Relaxed structures from a DFT study of interstitial Hf in Hf2Si (I4/mcm)

They can include metastable forms and reference structures, such as a clean host or a free molecule. Learned potentials proposed many of the starting structures, and made any amorphous part.

A periodic cell (64 Hf and 32 Si atoms), relaxed in r2SCAN:
96
Lattice="0 13.1143 0 -13.1143 0 0 -6.5571 6.5571 10.3427" pbc="T T T"
Hf -8.809 1.027 0
Hf -2.252 1.027 0
Hf -12.087 2.252 0
Hf -5.53 2.252 0
Hf -7.584 4.306 0
Hf -1.027 4.306 0
Hf -10.863 5.53 0
Hf -4.306 5.53 0
Hf -8.809 7.584 0
Hf -2.252 7.584 0
Hf -12.087 8.809 0
Hf -5.53 8.809 0
Hf -7.584 10.863 0
Hf -1.027 10.863 0
Hf -10.863 12.087 0
Hf -4.306 12.087 0
Si -9.836 3.279 1.293
Si -3.279 3.279 1.293
Si -13.114 6.557 1.293
Si -6.557 6.557 1.293
Si -9.836 9.836 1.293
Si -3.279 9.836 1.293
Si -13.114 13.114 1.293
Si -6.557 13.114 1.293
Hf -14.141 2.252 2.586
Hf -7.584 2.252 2.586
Hf -12.087 4.306 2.586
Hf -5.53 4.306 2.586
Hf -8.809 5.53 2.586
Hf -2.252 5.53 2.586
Hf -10.863 7.584 2.586
Hf -4.306 7.584 2.586
Hf -14.141 8.809 2.586
Hf -7.584 8.809 2.586
Hf -12.087 10.863 2.586
Hf -5.53 10.863 2.586
Hf -8.809 12.087 2.586
Hf -2.252 12.087 2.586
Hf -10.863 14.141 2.586
Hf -4.306 14.141 2.586
Si -9.836 3.279 3.878
Si -3.279 3.279 3.878
Si -13.114 6.557 3.878
Si -6.557 6.557 3.878
Si -9.836 9.836 3.878
Si -3.279 9.836 3.878
Si -13.114 13.114 3.878
Si -6.557 13.114 3.878
Hf -14.141 4.306 5.171
Hf -7.584 4.306 5.171
Hf -10.863 5.53 5.171
Hf -4.306 5.53 5.171
Hf -15.366 7.584 5.171
Hf -8.809 7.584 5.171
Hf -12.087 8.809 5.171
Hf -5.53 8.809 5.171
Hf -14.141 10.863 5.171
Hf -7.584 10.863 5.171
Hf -10.863 12.087 5.171
Hf -4.306 12.087 5.171
Hf -15.366 14.141 5.171
Hf -8.809 14.141 5.171
Hf -12.087 15.366 5.171
Hf -5.53 15.366 5.171
Si -13.114 6.557 6.464
Si -6.557 6.557 6.464
Si -16.393 9.836 6.464
Si -9.836 9.836 6.464
Si -13.114 13.114 6.464
Si -6.557 13.114 6.464
Si -16.393 16.393 6.464
Si -9.836 16.393 6.464
Hf -15.366 5.53 7.757
Hf -8.809 5.53 7.757
Hf -17.42 7.584 7.757
Hf -10.863 7.584 7.757
Hf -14.141 8.809 7.757
Hf -7.584 8.809 7.757
Hf -12.087 10.863 7.757
Hf -5.53 10.863 7.757
Hf -15.366 12.087 7.757
Hf -8.809 12.087 7.757
Hf -17.42 14.141 7.757
Hf -10.863 14.141 7.757
Hf -14.141 15.366 7.757
Hf -7.584 15.366 7.757
Hf -12.087 17.42 7.757
Hf -5.53 17.42 7.757
Si -13.114 6.557 9.05
Si -6.557 6.557 9.05
Si -16.393 9.836 9.05
Si -9.836 9.836 9.05
Si -13.114 13.114 9.05
Si -6.557 13.114 9.05
Si -16.393 16.393 9.05
Si -9.836 16.393 9.05

A periodic cell (65 Hf and 32 Si atoms), relaxed in r2SCAN:
97
Lattice="0 13.1143 0 -13.1143 0 0 -6.5571 6.5571 10.3427" pbc="T T T"
Hf -8.816 1.056 -0.001
Hf -1.782 1.075 -0.001
Hf -12.066 2.226 -0.001
Hf -5.969 2.691 -0.001
Hf -1.041 4.296 -0.001
Hf -7.777 4.499 -0.001
Hf -10.882 5.537 -0.001
Hf -4.334 5.538 -0.001
Hf -2.241 7.54 -0.001
Hf -8.815 7.604 -0.001
Hf -12.072 8.794 -0.001
Hf -5.505 8.787 -0.001
Hf -1.008 10.844 -0.001
Hf -7.574 10.877 -0.001
Hf -4.353 11.618 -0.001
Hf -10.818 12.077 -0.001
Si -3.334 3.25 1.279
Si -9.865 3.29 1.316
Si -13.119 6.543 1.293
Si -6.568 6.587 1.316
Si -9.821 9.841 1.293
Si -6.528 13.17 1.279
Si -3.223 9.736 1.362
Si -13.014 13.059 1.362
Hf -14.142 2.238 2.623
Hf -7.626 2.277 2.632
Hf -12.101 4.306 2.59
Hf -5.555 4.348 2.632
Hf -2.256 5.511 2.582
Hf -8.835 5.556 2.618
Hf -10.876 7.598 2.573
Hf -4.31 7.558 2.604
Hf -14.121 8.784 2.592
Hf -7.585 8.822 2.59
Hf -12.063 10.842 2.592
Hf -5.516 10.864 2.623
Hf -8.79 12.092 2.582
Hf -2.257 12.093 2.554
Hf -10.836 14.146 2.604
Hf -4.329 14.165 2.794
Si -9.85 3.293 3.887
Si -3.28 3.299 3.901
Si -13.122 6.55 3.872
Si -6.571 6.572 3.887
Si -9.828 9.844 3.872
Si -3.266 9.826 3.879
Si -13.104 13.102 3.879
Si -6.578 13.116 3.901
Hf -14.143 4.307 5.17
Hf -7.591 4.313 5.17
Hf -10.868 5.529 5.167
Hf -4.306 5.533 5.172
Hf -15.369 7.584 5.169
Hf -8.807 7.59 5.167
Hf -12.097 8.819 5.154
Hf -5.53 8.809 5.17
Hf -14.148 10.87 5.171
Hf -7.586 10.865 5.17
Hf -10.863 12.09 5.169
Hf -4.311 12.086 5.174
Hf -15.364 14.147 5.174
Hf -8.811 14.142 5.172
Hf -12.087 15.366 5.17
Hf -5.54 15.376 5.187
Si -13.135 6.559 6.44
Si -9.837 9.857 6.44
Si -6.547 6.545 6.462
Si -16.407 9.85 6.453
Si -13.128 13.129 6.453
Si -6.565 13.107 6.469
Si -16.385 16.401 6.469
Si -9.823 16.383 6.462
Hf -10.886 7.607 7.546
Hf -17.393 7.589 7.737
Hf -14.183 8.834 7.709
Hf -7.585 8.795 7.718
Hf -12.113 10.905 7.709
Hf -15.392 12.114 7.723
Hf -10.867 14.115 7.737
Hf -7.564 15.341 7.748
Hf -12.073 17.421 7.718
Hf -5.505 17.4 7.748
Hf -15.347 5.535 7.759
Hf -8.814 5.536 7.787
Hf -5.543 10.864 7.751
Hf -8.813 12.068 7.759
Hf -17.433 14.155 7.768
Hf -14.142 15.379 7.751
Si -6.457 6.502 8.979
Si -16.422 9.847 9.025
Si -13.125 13.144 9.025
Si -6.562 13.1 9.047
Si -9.78 16.293 8.979
Si -16.378 16.398 9.047
Si -13.085 6.613 9.062
Si -9.892 9.807 9.062
Hf -10.817 7.539 10.342

A periodic cell (65 Hf and 32 Si atoms), relaxed in r2SCAN:
97
Lattice="0 13.1143 0 -13.1143 0 0 -6.5571 6.5571 10.3427" pbc="T T T"
Hf -2.253 1.045 0.002
Hf -10.888 12.05 0.011
Si -9.9 9.723 1.231
Hf -6.585 13.094 1.243
Si -9.806 3.293 1.314
Si -3.237 3.31 1.273
Si -13.113 6.546 1.29
Si -6.547 6.589 1.267
Si -3.27 9.824 1.297
Si -13.168 13.087 1.264
Si -8.659 14.067 2.527
Hf -14.146 2.246 2.588
Hf -7.204 2.764 2.631
Hf -12.068 4.294 2.584
Hf -5.339 4.511 2.59
Hf -8.784 5.544 2.586
Hf -2.233 5.545 2.587
Hf -10.881 7.541 2.588
Hf -4.301 7.602 2.589
Hf -14.145 8.793 2.586
Hf -7.615 8.77 2.588
Hf -12.101 10.843 2.59
Hf -5.511 10.799 2.64
Hf -8.911 11.7 2.614
Hf -2.277 12.08 2.585
Hf -11.114 14.149 2.592
Hf -4.272 14.221 2.629
Si -9.809 3.305 3.878
Si -3.245 3.311 3.912
Si -13.114 6.545 3.876
Si -6.546 6.594 3.908
Si -3.267 9.835 3.888
Si -13.171 13.085 3.909
Si -6.593 13.152 3.899
Si -9.887 9.722 3.954
Hf -14.124 4.312 5.174
Hf -7.566 4.351 5.222
Hf -10.873 5.533 5.173
Hf -4.284 5.561 5.208
Hf -15.348 7.594 5.168
Hf -8.804 7.554 5.196
Hf -12.113 8.783 5.181
Hf -5.524 8.824 5.182
Hf -7.602 10.849 5.195
Hf -14.152 10.856 5.178
Hf -10.888 12.055 5.172
Hf -4.301 12.085 5.187
Hf -15.383 14.149 5.172
Hf -8.818 14.177 5.206
Hf -12.073 15.357 5.173
Hf -5.505 15.407 5.223
Si -13.114 6.551 6.461
Si -6.54 6.577 6.481
Si -16.396 9.845 6.468
Si -9.841 9.819 6.471
Si -13.121 13.115 6.459
Si -6.567 13.129 6.46
Si -16.381 16.406 6.469
Si -9.825 16.407 6.466
Hf -15.378 5.53 7.749
Hf -10.847 7.584 7.748
Hf -14.146 8.827 7.737
Hf -15.365 12.1 7.749
Hf -8.801 12.09 7.748
Hf -17.433 14.136 7.747
Hf -10.856 14.144 7.743
Hf -12.078 17.401 7.731
Hf -8.805 5.533 7.76
Hf -17.42 7.602 7.767
Hf -7.58 8.81 7.759
Hf -12.081 10.87 7.762
Hf -5.537 10.876 7.755
Hf -14.146 15.362 7.751
Hf -7.579 15.365 7.758
Hf -5.533 17.428 7.756
Si -13.106 6.558 8.969
Si -16.396 9.876 9.025
Si -9.807 9.852 9.036
Si -13.099 13.13 9.033
Si -6.56 13.11 9.038
Si -16.422 16.368 9.032
Si -9.828 16.376 9.026
Si -6.562 6.559 9.055
Hf -15.437 7.662 10.236
Hf -18.635 8.803 10.338
Hf -12.031 8.889 10.278
Hf -14.136 10.914 10.303
Hf -7.565 10.868 10.333
Hf -17.428 12.091 10.331
Hf -10.839 12.113 10.309
Hf -15.36 14.118 10.321
Hf -8.793 14.148 10.336
Hf -18.674 15.341 10.323
Hf -12.068 15.365 10.332
Hf -14.19 17.323 10.277
Hf -7.599 17.412 10.339
Hf -10.784 18.601 10.277

A periodic cell (65 Hf and 32 Si atoms), relaxed in r2SCAN:
97
Lattice="0 13.1143 0 -13.1143 0 0 -6.5571 6.5571 10.3427" pbc="T T T"
Hf -5.44 2.212 0.01
Hf -12.085 2.252 0
Hf -7.582 4.292 0.003
Hf -1.03 4.301 0.017
Hf -10.865 5.542 0.002
Hf -4.305 5.498 0.008
Hf -2.238 7.54 0.008
Hf -12.091 8.8 0.004
Hf -10.879 12.079 0.018
Si -3.267 9.829 1.239
Si -9.849 3.303 1.29
Si -3.268 3.286 1.343
Si -13.107 6.557 1.291
Si -6.557 6.557 1.291
Si -9.848 9.812 1.292
Si -13.135 13.114 1.291
Hf -6.705 13.115 1.292
Si -4.139 13.118 1.289
Hf -14.145 2.26 2.627
Hf -12.091 4.315 2.578
Hf -5.512 4.355 2.609
Hf -8.801 5.526 2.583
Hf -2.238 5.575 2.574
Hf -10.865 7.572 2.579
Hf -4.305 7.617 2.574
Hf -14.144 8.814 2.565
Hf -7.582 8.822 2.579
Hf -12.084 10.863 2.581
Hf -5.441 10.904 2.572
Hf -2.206 12.089 2.638
Hf -10.879 14.149 2.564
Hf -7.622 2.341 2.657
Hf -8.927 12.018 2.678
Hf -4.409 14.478 3.12
Si -9.857 3.272 3.881
Si -13.116 6.574 3.866
Si -6.554 6.584 3.873
Si -9.845 9.795 3.891
Si -3.267 9.861 3.871
Si -13.109 13.11 3.889
Si -3.2 3.443 3.98
Si -6.589 13.124 3.967
Hf -10.867 5.529 5.144
Hf -15.362 7.615 5.146
Hf -14.119 4.342 5.179
Hf -7.612 4.342 5.166
Hf -4.31 5.589 5.203
Hf -8.806 7.577 5.162
Hf -12.092 8.799 5.169
Hf -5.521 8.832 5.154
Hf -14.135 10.86 5.175
Hf -7.594 10.852 5.19
Hf -10.869 12.057 5.175
Hf -4.288 12.101 5.228
Hf -8.836 14.118 5.181
Hf -15.33 14.171 5.222
Hf -12.092 15.344 5.159
Hf -5.583 15.466 5.331
Si -13.132 6.572 6.433
Si -9.827 16.348 6.43
Si -6.552 6.584 6.457
Si -9.833 9.821 6.463
Si -16.39 9.85 6.462
Si -13.109 13.087 6.467
Si -6.575 13.1 6.492
Si -16.384 16.439 6.494
Hf -12.14 17.321 7.593
Hf -8.773 5.5 7.703
Hf -15.392 5.554 7.744
Hf -17.426 7.615 7.75
Hf -10.845 7.57 7.696
Hf -14.151 8.82 7.735
Hf -7.578 8.811 7.749
Hf -10.867 14.082 7.721
Hf -7.562 15.33 7.745
Hf -12.078 10.84 7.77
Hf -5.535 10.873 7.756
Hf -15.364 12.095 7.762
Hf -8.805 12.057 7.778
Hf -17.424 14.143 7.78
Hf -14.169 15.33 7.758
Hf -5.535 17.442 7.766
Si -9.758 16.229 8.945
Si -13.146 6.547 8.959
Si -6.552 6.562 9.036
Si -16.403 9.877 9.034
Si -16.414 16.401 9.044
Si -9.824 9.811 9.053
Si -13.111 13.088 9.051
Si -6.559 13.098 9.059
Hf -10.966 18.307 9.806
Hf -15.485 7.654 10.246
Hf -8.761 7.584 10.286
Hf -15.358 14.146 10.341
Hf -12.069 15.317 10.315
Hf -14.178 17.331 10.268
Hf -7.588 17.412 10.297

A periodic cell (65 Hf and 32 Si atoms), relaxed in r2SCAN:
97
Lattice="0 13.1143 0 -13.1143 0 0 -6.5571 6.5571 10.3427" pbc="T T T"
Hf -1.005 4.283 0.016
Si -3.362 3.318 1.208
Si -13.154 6.641 1.208
Si -9.848 3.206 1.292
Si -6.556 6.535 1.277
Si -9.809 9.79 1.254
Si -3.257 9.834 1.277
Si -13.042 13.127 1.292
Si -6.511 13.087 1.254
Hf -14.595 2.186 2.571
Hf -7.56 2.206 2.571
Hf -12.118 2.282 2.57
Hf -5.558 4.299 2.571
Hf -12.022 4.76 2.571
Hf -8.802 5.5 2.571
Hf -2.255 5.533 2.571
Hf -10.872 7.589 2.571
Hf -4.304 7.582 2.571
Hf -14.135 8.837 2.571
Hf -7.561 8.773 2.571
Hf -12.042 10.839 2.571
Hf -5.495 10.839 2.571
Hf -8.599 11.878 2.571
Hf -2.221 12.081 2.571
Hf -10.408 13.686 2.572
Hf -4.311 14.15 2.571
Si -9.849 3.206 3.851
Si -3.363 3.318 3.934
Si -6.556 6.535 3.865
Si -13.154 6.641 3.934
Si -9.809 9.79 3.888
Si -3.257 9.834 3.865
Si -13.042 13.127 3.85
Si -6.511 13.087 3.888
Hf -14.119 4.284 5.126
Hf -5.5 8.779 5.145
Hf -7.587 4.285 5.154
Hf -10.86 5.513 5.195
Hf -4.314 5.534 5.164
Hf -15.37 7.592 5.164
Hf -8.792 7.555 5.161
Hf -12.067 8.819 5.176
Hf -7.542 10.82 5.19
Hf -14.121 10.865 5.154
Hf -10.821 12.029 5.204
Hf -4.276 12.07 5.161
Hf -15.349 14.139 5.195
Hf -8.75 14.1 5.204
Hf -5.541 15.345 5.176
Hf -12.048 15.326 5.366
Si -6.549 6.533 6.444
Si -16.369 9.827 6.444
Si -13.111 6.551 6.451
Si -9.806 9.805 6.459
Si -13.096 13.077 6.473
Si -6.527 13.084 6.459
Si -16.387 16.389 6.451
Si -9.799 16.375 6.473
Hf -15.343 5.507 7.743
Hf -8.791 5.512 7.742
Hf -17.394 7.558 7.726
Hf -10.847 7.568 7.742
Hf -14.122 8.792 7.741
Hf -7.569 8.787 7.739
Hf -12.071 10.844 7.744
Hf -5.508 10.848 7.739
Hf -15.348 12.069 7.742
Hf -8.785 12.064 7.742
Hf -17.404 14.125 7.742
Hf -14.127 15.344 7.746
Hf -7.565 15.349 7.744
Hf -12.066 17.405 7.746
Hf -5.514 17.401 7.741
Hf -10.836 14.115 7.759
Si -13.084 6.527 9.025
Si -6.539 6.52 9.012
Si -16.356 9.818 9.012
Si -9.829 9.832 9.034
Si -13.106 13.09 9.041
Si -6.553 13.108 9.034
Si -16.363 16.362 9.025
Si -9.812 16.384 9.041
Hf -18.605 8.769 10.118
Hf -15.308 7.542 10.281
Hf -8.792 7.582 10.289
Hf -12.098 8.788 10.309
Hf -14.144 10.842 10.331
Hf -17.417 12.07 10.289
Hf -10.871 12.091 10.321
Hf -15.349 14.111 10.323
Hf -8.813 14.149 10.32
Hf -12.058 15.336 10.34
Hf -18.624 15.376 10.309
Hf -14.099 17.377 10.295
Hf -7.564 17.422 10.331
Hf -17.378 18.586 10.281
Hf -10.833 18.627 10.323

A periodic cell (65 Hf and 32 Si atoms), relaxed in r2SCAN:
97
Lattice="0 13.1143 0 -13.1143 0 0 -6.5571 6.5571 10.3427" pbc="T T T"
Hf -8.822 0.986 0.019
Hf -2.256 1.02 0.019
Hf -5.477 1.761 0.019
Hf -12.126 2.22 0.019
Hf -5.571 4.238 0.019
Hf -8.048 4.332 0.019
Hf -1.014 4.313 0.019
Hf -10.879 5.483 0.019
Hf -3.861 5.947 0.019
Hf -8.789 7.553 0.019
Hf -2.053 7.756 0.019
Hf -12.062 8.794 0.019
Hf -5.496 8.795 0.019
Hf -7.589 10.797 0.019
Hf -1.014 10.861 0.019
Hf -4.325 12.044 0.019
Hf -10.872 12.051 0.019
Si -3.302 3.313 1.299
Si -13.079 6.547 1.335
Si -6.496 6.507 1.299
Si -9.825 9.8 1.313
Si -3.262 9.844 1.335
Si -13.123 13.098 1.313
Si -9.93 3.202 1.382
Si -6.607 12.993 1.381
Hf -14.155 2.234 2.602
Hf -7.573 2.236 2.574
Hf -12.108 4.288 2.624
Hf -8.803 5.495 2.643
Hf -10.844 7.563 2.609
Hf -14.11 8.813 2.638
Hf -7.574 8.768 2.602
Hf -5.52 10.815 2.624
Hf -12.068 10.855 2.592
Hf -8.823 12.041 2.612
Hf -2.245 12.079 2.609
Hf -10.882 14.099 2.612
Hf -4.314 14.121 2.643
Hf -2.204 5.534 2.651
Hf -4.274 7.605 2.652
Hf -5.501 4.308 2.814
Si -9.84 3.245 3.899
Si -3.252 3.259 3.921
Si -13.094 6.55 3.907
Si -6.55 6.556 3.921
Si -9.822 9.807 3.892
Si -3.259 9.829 3.907
Si -13.116 13.1 3.892
Si -6.564 13.083 3.899
Hf -14.133 4.284 5.192
Hf -7.58 4.29 5.194
Hf -10.857 5.509 5.19
Hf -4.29 5.519 5.207
Hf -15.353 7.57 5.19
Hf -8.801 7.564 5.19
Hf -12.076 8.786 5.187
Hf -5.524 8.79 5.192
Hf -14.137 10.847 5.187
Hf -7.576 10.841 5.189
Hf -10.847 12.076 5.174
Hf -4.3 12.066 5.19
Hf -15.358 14.121 5.19
Hf -8.796 14.127 5.19
Hf -12.082 15.347 5.189
Hf -5.519 15.343 5.194
Si -13.121 6.526 6.482
Si -6.559 6.543 6.489
Si -16.397 9.802 6.482
Si -9.809 9.816 6.459
Si -13.107 13.113 6.46
Si -6.537 13.107 6.473
Si -16.38 16.364 6.489
Si -9.816 16.386 6.473
Hf -12.058 10.864 7.567
Hf -10.871 7.564 7.737
Hf -15.359 12.052 7.737
Hf -8.761 12.091 7.729
Hf -10.832 14.162 7.729
Hf -7.552 15.37 7.743
Hf -15.381 5.484 7.768
Hf -8.803 5.522 7.771
Hf -17.439 7.542 7.768
Hf -14.13 8.793 7.806
Hf -7.597 8.792 7.779
Hf -5.551 10.846 7.757
Hf -17.401 14.12 7.771
Hf -14.131 15.325 7.779
Hf -12.077 17.372 7.757
Hf -5.511 17.412 7.788
Si -13.164 6.436 8.999
Si -16.487 9.759 8.999
Si -6.522 13.104 9.045
Si -9.819 16.401 9.045
Si -6.566 6.541 9.067
Si -9.859 9.87 9.082
Si -13.053 13.064 9.082
Si -16.382 16.357 9.067

A periodic cell (65 Hf and 32 Si atoms), relaxed in r2SCAN:
97
Lattice="0 13.1143 0 -13.1143 0 0 -6.5571 6.5571 10.3427" pbc="T T T"
Hf -2.728 0.581 0.008
Hf -8.824 1.046 0.008
Hf -11.654 2.197 0.007
Hf -5.575 2.216 0.008
Hf -1.017 2.29 0.01
Hf -7.577 4.309 0.008
Hf -1.112 4.768 0.007
Hf -10.88 5.543 0.008
Hf -4.332 5.509 0.008
Hf -8.831 7.592 0.008
Hf -2.263 7.599 0.008
Hf -12.114 8.846 0.008
Hf -5.574 8.782 0.008
Hf -7.64 10.849 0.008
Hf -1.093 10.848 0.008
Hf -4.536 11.887 0.008
Hf -10.913 12.091 0.008
Si -3.287 3.216 1.288
Si -6.579 6.545 1.302
Si -9.878 9.844 1.302
Si -3.326 9.799 1.325
Si -13.207 13.136 1.288
Si -6.624 13.097 1.325
Si -9.772 3.327 1.371
Si -13.096 6.65 1.371
Hf -7.594 2.24 2.613
Hf -12.13 4.293 2.563
Hf -5.548 4.294 2.59
Hf -8.821 5.544 2.601
Hf -2.274 5.522 2.632
Hf -10.879 7.602 2.601
Hf -4.343 7.564 2.598
Hf -14.182 8.829 2.613
Hf -7.635 8.788 2.582
Hf -5.593 10.83 2.627
Hf -12.129 10.875 2.59
Hf -2.314 12.038 2.641
Hf -8.859 12.08 2.599
Hf -10.9 14.149 2.632
Hf -4.385 14.109 2.641
Hf -14.201 2.222 2.804
Si -9.863 3.284 3.888
Si -3.336 3.27 3.91
Si -6.586 6.543 3.881
Si -13.138 6.56 3.888
Si -9.88 9.836 3.881
Si -3.329 9.814 3.896
Si -13.153 13.087 3.91
Si -6.608 13.093 3.896
Hf -14.184 4.3 5.183
Hf -7.621 4.296 5.178
Hf -10.907 5.516 5.179
Hf -4.344 5.522 5.179
Hf -15.402 7.577 5.179
Hf -8.855 7.567 5.163
Hf -12.127 8.802 5.178
Hf -5.566 8.796 5.176
Hf -14.178 10.853 5.181
Hf -7.627 10.857 5.176
Hf -10.901 12.079 5.179
Hf -4.35 12.073 5.179
Hf -15.413 14.124 5.196
Hf -8.845 14.135 5.179
Hf -12.122 15.353 5.183
Hf -5.57 15.359 5.181
Si -6.596 6.53 6.449
Si -9.893 9.827 6.449
Si -13.165 6.536 6.462
Si -16.42 9.841 6.471
Si -13.143 13.1 6.478
Si -6.582 13.117 6.471
Si -16.437 16.394 6.478
Si -9.887 16.372 6.463
Hf -7.644 8.779 7.556
Hf -8.871 5.481 7.718
Hf -17.457 7.591 7.726
Hf -10.942 7.552 7.718
Hf -14.151 8.798 7.746
Hf -8.832 12.08 7.726
Hf -7.625 15.386 7.746
Hf -12.15 17.387 7.732
Hf -15.416 5.523 7.76
Hf -12.105 10.851 7.768
Hf -5.572 10.851 7.796
Hf -15.378 12.101 7.757
Hf -10.9 14.121 7.76
Hf -17.436 14.159 7.758
Hf -14.192 15.346 7.777
Hf -5.572 17.432 7.768
Si -13.181 6.54 9.034
Si -16.329 9.885 8.988
Si -6.538 13.208 8.988
Si -9.883 16.356 9.034
Si -6.65 6.58 9.071
Si -9.843 9.773 9.071
Si -13.136 13.102 9.056
Si -16.435 16.401 9.056
